Relaxed structures from a DFT study of SiHF adsorbed on Si-terminated C49-TiSi2(021) (axes a < c < b)

They can include metastable forms and reference structures, such as a clean host or a free molecule. Learned potentials proposed many of the starting structures, and made any amorphous part.

A slab (FHSi61Ti30), relaxed in rev-vdW-DF2 with the first 50 atoms held:
93
Lattice="11.7086 0 0 -1.6479 11.592 0 0 0 25" pbc="T T F"
Si 1.822 2.099 6
Si 10.859 4.418 6
Si 8.188 6.736 6
Si 5.517 9.055 6
Si 2.845 11.373 6
Si 8.806 2.053 6.371
Si 6.135 4.371 6.371
Si 3.464 6.689 6.371
Si 0.793 9.008 6.371
Si 9.83 11.326 6.371
Ti 7.108 0.096 7.026
Ti 4.437 2.414 7.026
Ti 1.766 4.732 7.026
Ti -0.906 7.051 7.026
Ti 8.132 9.369 7.026
Ti 11.299 2.226 7.299
Ti 8.627 4.544 7.299
Ti 5.956 6.863 7.299
Ti 3.285 9.181 7.299
Ti 0.614 11.499 7.299
Si 9.6 0.269 7.954
Si 6.929 2.587 7.954
Si 4.258 4.906 7.954
Si 1.586 7.224 7.954
Si -1.085 9.543 7.954
Si 4.876 0.222 8.325
Si 2.205 2.541 8.325
Si -0.466 4.859 8.325
Si 8.571 7.177 8.325
Si 5.9 9.496 8.325
Si 0.732 0.844 9.162
Si 9.77 3.162 9.162
Si 7.098 5.481 9.162
Si 4.427 7.799 9.162
Si 1.756 10.117 9.162
Si 7.717 0.797 9.533
Si 5.045 3.115 9.533
Si 2.374 5.434 9.533
Si -0.297 7.752 9.533
Si 8.74 10.07 9.533
Ti 3.347 1.158 10.188
Ti 0.676 3.477 10.188
Ti 9.713 5.795 10.188
Ti 7.042 8.114 10.188
Ti 4.371 10.432 10.188
Ti 10.209 0.97 10.46
Ti 7.538 3.289 10.46
Ti 4.866 5.607 10.46
Ti 2.195 7.926 10.46
Ti -0.476 10.244 10.46
Si 5.845 1.33 11.146
Si 3.168 3.663 11.129
Si 0.5 5.965 11.127
Si 9.542 8.291 11.133
Si 6.874 10.611 11.127
Si 1.145 1.32 11.508
Si 10.188 3.646 11.515
Si 7.516 5.967 11.517
Si 4.847 8.286 11.518
Si 2.169 10.584 11.51
Si 8.72 1.948 12.318
Si 6.045 4.279 12.324
Si 3.378 6.598 12.323
Si 9.738 11.215 12.32
Si 0.722 8.913 12.378
Si 3.907 1.869 12.775
Si 1.251 4.128 12.815
Si 10.293 6.463 12.792
Si 7.631 8.781 12.794
Si 4.978 11.089 12.802
Ti 11.25 2.165 13.329
Ti 8.588 4.495 13.337
Ti 5.906 6.824 13.349
Ti 0.564 11.469 13.315
Ti 3.238 9.149 13.378
Ti 6.482 2.077 13.597
Ti 3.784 4.38 13.613
Ti 1.109 6.658 13.566
Ti 10.162 9 13.612
Ti 7.493 11.321 13.617
Si 4.841 0.183 14.292
Si -0.558 4.765 14.348
Si 2.124 2.427 14.357
Si 8.492 7.088 14.353
Si 5.865 9.38 14.364
Si 8.893 2.148 14.631
Si 6.214 4.481 14.639
Si 3.506 6.791 14.645
Si 9.93 11.407 14.633
Si 0.858 9.003 14.735
Si 2.62 10.154 15.915
H 1.745 11.002 16.786
F 3.597 9.414 16.984

A slab (FHSi61Ti30), relaxed in rev-vdW-DF2 with the first 50 atoms held:
93
Lattice="11.7086 0 0 -1.6479 11.592 0 0 0 25" pbc="T T F"
Si 1.822 2.099 6
Si 10.859 4.418 6
Si 8.188 6.736 6
Si 5.517 9.055 6
Si 2.845 11.373 6
Si 8.806 2.053 6.371
Si 6.135 4.371 6.371
Si 3.464 6.689 6.371
Si 0.793 9.008 6.371
Si 9.83 11.326 6.371
Ti 7.108 0.096 7.026
Ti 4.437 2.414 7.026
Ti 1.766 4.732 7.026
Ti -0.906 7.051 7.026
Ti 8.132 9.369 7.026
Ti 11.299 2.226 7.299
Ti 8.627 4.544 7.299
Ti 5.956 6.863 7.299
Ti 3.285 9.181 7.299
Ti 0.614 11.499 7.299
Si 9.6 0.269 7.954
Si 6.929 2.587 7.954
Si 4.258 4.906 7.954
Si 1.586 7.224 7.954
Si -1.085 9.543 7.954
Si 4.876 0.222 8.325
Si 2.205 2.541 8.325
Si -0.466 4.859 8.325
Si 8.571 7.177 8.325
Si 5.9 9.496 8.325
Si 0.732 0.844 9.162
Si 9.77 3.162 9.162
Si 7.098 5.481 9.162
Si 4.427 7.799 9.162
Si 1.756 10.117 9.162
Si 7.717 0.797 9.533
Si 5.045 3.115 9.533
Si 2.374 5.434 9.533
Si -0.297 7.752 9.533
Si 8.74 10.07 9.533
Ti 3.347 1.158 10.188
Ti 0.676 3.477 10.188
Ti 9.713 5.795 10.188
Ti 7.042 8.114 10.188
Ti 4.371 10.432 10.188
Ti 10.209 0.97 10.46
Ti 7.538 3.289 10.46
Ti 4.866 5.607 10.46
Ti 2.195 7.926 10.46
Ti -0.476 10.244 10.46
Si 5.852 1.336 11.135
Si 3.171 3.663 11.134
Si 0.504 5.97 11.139
Si 9.538 8.291 11.135
Si 6.863 10.613 11.139
Si 1.118 1.302 11.486
Si 10.184 3.637 11.514
Si 7.519 5.965 11.513
Si 4.838 8.276 11.514
Si 2.156 10.564 11.486
Si 8.709 1.946 12.323
Si 6.049 4.272 12.311
Si 3.373 6.578 12.323
Si 0.695 8.883 12.325
Si 9.72 11.212 12.325
Si 3.93 1.83 12.74
Si 1.26 4.169 12.838
Si 10.294 6.463 12.813
Si 7.62 8.783 12.813
Si 4.974 11.108 12.838
Ti 8.583 4.497 13.334
Ti 5.915 6.812 13.334
Ti 0.544 11.419 13.26
Ti 11.256 2.176 13.352
Ti 3.242 9.132 13.353
Ti 6.46 2.074 13.59
Ti 3.815 4.369 13.59
Ti 1.125 6.685 13.618
Ti 10.161 9.009 13.617
Ti 7.483 11.328 13.618
Si 4.681 0.093 14.31
Si 2.104 2.329 14.31
Si -0.551 4.769 14.371
Si 8.495 7.09 14.363
Si 5.822 9.399 14.371
Si 8.888 2.154 14.636
Si 6.224 4.473 14.625
Si 3.553 6.784 14.637
Si 0.888 9.125 14.639
Si 9.933 11.437 14.639
Si 3.518 1.357 15.961
F 4.409 2.383 16.853
H 2.8 0.528 16.983

A slab (FHSi61Ti30), relaxed in rev-vdW-DF2 with the first 50 atoms held:
93
Lattice="11.7086 0 0 -1.6479 11.592 0 0 0 25" pbc="T T F"
Si 1.822 2.099 6
Si 10.859 4.418 6
Si 8.188 6.736 6
Si 5.517 9.055 6
Si 2.845 11.373 6
Si 8.806 2.053 6.371
Si 6.135 4.371 6.371
Si 3.464 6.689 6.371
Si 0.793 9.008 6.371
Si 9.83 11.326 6.371
Ti 7.108 0.096 7.026
Ti 4.437 2.414 7.026
Ti 1.766 4.732 7.026
Ti -0.906 7.051 7.026
Ti 8.132 9.369 7.026
Ti 11.299 2.226 7.299
Ti 8.627 4.544 7.299
Ti 5.956 6.863 7.299
Ti 3.285 9.181 7.299
Ti 0.614 11.499 7.299
Si 9.6 0.269 7.954
Si 6.929 2.587 7.954
Si 4.258 4.906 7.954
Si 1.586 7.224 7.954
Si -1.085 9.543 7.954
Si 4.876 0.222 8.325
Si 2.205 2.541 8.325
Si -0.466 4.859 8.325
Si 8.571 7.177 8.325
Si 5.9 9.496 8.325
Si 0.732 0.844 9.162
Si 9.77 3.162 9.162
Si 7.098 5.481 9.162
Si 4.427 7.799 9.162
Si 1.756 10.117 9.162
Si 7.717 0.797 9.533
Si 5.045 3.115 9.533
Si 2.374 5.434 9.533
Si -0.297 7.752 9.533
Si 8.74 10.07 9.533
Ti 3.347 1.158 10.188
Ti 0.676 3.477 10.188
Ti 9.713 5.795 10.188
Ti 7.042 8.114 10.188
Ti 4.371 10.432 10.188
Ti 10.209 0.97 10.46
Ti 7.538 3.289 10.46
Ti 4.866 5.607 10.46
Ti 2.195 7.926 10.46
Ti -0.476 10.244 10.46
Si 5.843 1.328 11.111
Si 3.174 3.66 11.123
Si 0.503 5.968 11.148
Si 9.53 8.317 11.111
Si 6.864 10.608 11.131
Si 1.142 1.329 11.521
Si 10.175 3.616 11.522
Si 7.526 5.964 11.52
Si 4.852 8.284 11.517
Si 2.176 10.609 11.517
Si 6.059 4.278 12.323
Si 3.392 6.587 12.318
Si 0.702 8.92 12.317
Si 9.732 11.229 12.322
Si 8.725 1.952 12.391
Si 3.923 1.824 12.755
Si 1.289 4.125 12.823
Si 10.25 6.519 12.758
Si 7.615 8.774 12.802
Si 4.938 11.096 12.786
Ti 5.919 6.802 13.345
Ti 3.241 9.134 13.332
Ti 0.559 11.453 13.345
Ti 11.284 2.16 13.417
Ti 8.599 4.5 13.371
Ti 6.409 2.041 13.537
Ti 3.811 4.357 13.605
Ti 1.17 6.744 13.584
Ti 10.152 9.011 13.605
Ti 7.463 11.294 13.582
Si 4.773 0.143 14.335
Si -0.494 4.986 14.29
Si 5.805 9.393 14.343
Si 2.217 2.401 14.361
Si 8.472 7.111 14.367
Si 6.234 4.426 14.649
Si 3.57 6.784 14.631
Si 0.875 9.12 14.632
Si 9.863 11.399 14.641
Si 8.634 2.029 14.772
H -0.264 2.353 15.315
Si 10.256 3.416 15.619
F 10.413 3.531 17.221

A slab (FHSi61Ti30), relaxed in rev-vdW-DF2 with the first 50 atoms held:
93
Lattice="11.7086 0 0 -1.6479 11.592 0 0 0 25" pbc="T T F"
Si 1.822 2.099 6
Si 10.859 4.418 6
Si 8.188 6.736 6
Si 5.517 9.055 6
Si 2.845 11.373 6
Si 8.806 2.053 6.371
Si 6.135 4.371 6.371
Si 3.464 6.689 6.371
Si 0.793 9.008 6.371
Si 9.83 11.326 6.371
Ti 7.108 0.096 7.026
Ti 4.437 2.414 7.026
Ti 1.766 4.732 7.026
Ti -0.906 7.051 7.026
Ti 8.132 9.369 7.026
Ti 11.299 2.226 7.299
Ti 8.627 4.544 7.299
Ti 5.956 6.863 7.299
Ti 3.285 9.181 7.299
Ti 0.614 11.499 7.299
Si 9.6 0.269 7.954
Si 6.929 2.587 7.954
Si 4.258 4.906 7.954
Si 1.586 7.224 7.954
Si -1.085 9.543 7.954
Si 4.876 0.222 8.325
Si 2.205 2.541 8.325
Si -0.466 4.859 8.325
Si 8.571 7.177 8.325
Si 5.9 9.496 8.325
Si 0.732 0.844 9.162
Si 9.77 3.162 9.162
Si 7.098 5.481 9.162
Si 4.427 7.799 9.162
Si 1.756 10.117 9.162
Si 7.717 0.797 9.533
Si 5.045 3.115 9.533
Si 2.374 5.434 9.533
Si -0.297 7.752 9.533
Si 8.74 10.07 9.533
Ti 3.347 1.158 10.188
Ti 0.676 3.477 10.188
Ti 9.713 5.795 10.188
Ti 7.042 8.114 10.188
Ti 4.371 10.432 10.188
Ti 10.209 0.97 10.46
Ti 7.538 3.289 10.46
Ti 4.866 5.607 10.46
Ti 2.195 7.926 10.46
Ti -0.476 10.244 10.46
Si 5.842 1.344 11.132
Si 3.172 3.655 11.136
Si 0.501 5.973 11.135
Si 9.537 8.293 11.136
Si 6.875 10.609 11.133
Si 1.148 1.318 11.515
Si 10.19 3.646 11.514
Si 7.509 5.958 11.515
Si 4.824 8.249 11.488
Si 2.145 10.574 11.488
Si 8.72 1.952 12.313
Si 6.044 4.263 12.324
Si 3.367 6.569 12.326
Si 0.686 8.895 12.326
Si 9.736 11.221 12.324
Si 4.953 11.103 12.743
Si 3.928 1.861 12.82
Si 1.256 4.143 12.816
Si 10.291 6.464 12.813
Si 7.655 8.787 12.822
Ti 11.253 2.177 13.335
Ti 8.586 4.493 13.336
Ti 3.224 9.111 13.284
Ti 5.912 6.818 13.354
Ti 0.576 11.45 13.354
Ti 6.482 2.052 13.587
Ti 3.797 4.367 13.616
Ti 1.124 6.691 13.62
Ti 10.155 9.01 13.616
Ti 7.485 11.343 13.587
Si 4.777 0.048 14.3
Si 5.74 9.374 14.3
Si 2.125 2.446 14.369
Si -0.545 4.771 14.364
Si 8.49 7.083 14.369
Si 8.887 2.145 14.63
Si 6.223 4.468 14.637
Si 3.558 6.797 14.642
Si 0.886 9.116 14.642
Si 9.913 11.426 14.637
Si 4.531 10.617 15.95
H 5.302 11.506 16.872
F 3.695 9.655 16.961

A slab (FHSi61Ti30), relaxed in rev-vdW-DF2 with the first 50 atoms held:
93
Lattice="11.7086 0 0 -1.6479 11.592 0 0 0 25" pbc="T T F"
Si 1.822 2.099 6
Si 10.859 4.418 6
Si 8.188 6.736 6
Si 5.517 9.055 6
Si 2.845 11.373 6
Si 8.806 2.053 6.371
Si 6.135 4.371 6.371
Si 3.464 6.689 6.371
Si 0.793 9.008 6.371
Si 9.83 11.326 6.371
Ti 7.108 0.096 7.026
Ti 4.437 2.414 7.026
Ti 1.766 4.732 7.026
Ti -0.906 7.051 7.026
Ti 8.132 9.369 7.026
Ti 11.299 2.226 7.299
Ti 8.627 4.544 7.299
Ti 5.956 6.863 7.299
Ti 3.285 9.181 7.299
Ti 0.614 11.499 7.299
Si 9.6 0.269 7.954
Si 6.929 2.587 7.954
Si 4.258 4.906 7.954
Si 1.586 7.224 7.954
Si -1.085 9.543 7.954
Si 4.876 0.222 8.325
Si 2.205 2.541 8.325
Si -0.466 4.859 8.325
Si 8.571 7.177 8.325
Si 5.9 9.496 8.325
Si 0.732 0.844 9.162
Si 9.77 3.162 9.162
Si 7.098 5.481 9.162
Si 4.427 7.799 9.162
Si 1.756 10.117 9.162
Si 7.717 0.797 9.533
Si 5.045 3.115 9.533
Si 2.374 5.434 9.533
Si -0.297 7.752 9.533
Si 8.74 10.07 9.533
Ti 3.347 1.158 10.188
Ti 0.676 3.477 10.188
Ti 9.713 5.795 10.188
Ti 7.042 8.114 10.188
Ti 4.371 10.432 10.188
Ti 10.209 0.97 10.46
Ti 7.538 3.289 10.46
Ti 4.866 5.607 10.46
Ti 2.195 7.926 10.46
Ti -0.476 10.244 10.46
Si 5.847 1.328 11.143
Si 3.172 3.654 11.131
Si 0.497 5.974 11.136
Si 9.55 8.292 11.13
Si 6.857 10.628 11.116
Si 1.147 1.323 11.511
Si 10.178 3.636 11.517
Si 7.507 5.93 11.497
Si 4.805 8.251 11.492
Si 2.169 10.578 11.508
Si 8.717 1.939 12.341
Si 6.036 4.244 12.317
Si 3.35 6.571 12.326
Si 0.677 8.9 12.337
Si 9.743 11.223 12.334
Si 7.586 8.782 12.665
Si 3.928 1.825 12.806
Si 1.251 4.144 12.808
Si 10.295 6.477 12.849
Si 4.973 11.089 12.869
Ti 5.904 6.776 13.288
Ti 0.595 11.433 13.318
Ti 11.252 2.175 13.355
Ti 8.58 4.495 13.377
Ti 3.222 9.127 13.37
Ti 6.464 2.039 13.619
Ti 3.789 4.368 13.608
Ti 1.113 6.686 13.612
Ti 10.078 9.04 13.626
Ti 7.525 11.327 13.613
Si 8.381 7.091 14.299
Si 5.753 9.184 14.329
Si 4.783 0.134 14.365
Si 2.133 2.456 14.367
Si -0.541 4.766 14.372
Si 6.202 4.454 14.636
Si 3.549 6.78 14.646
Si 8.885 2.16 14.661
Si 0.847 9.087 14.652
Si 10.049 11.514 14.661
Si 7.942 9.512 15.354
H 7.55 11.145 15.442
F 8.122 9.402 16.957
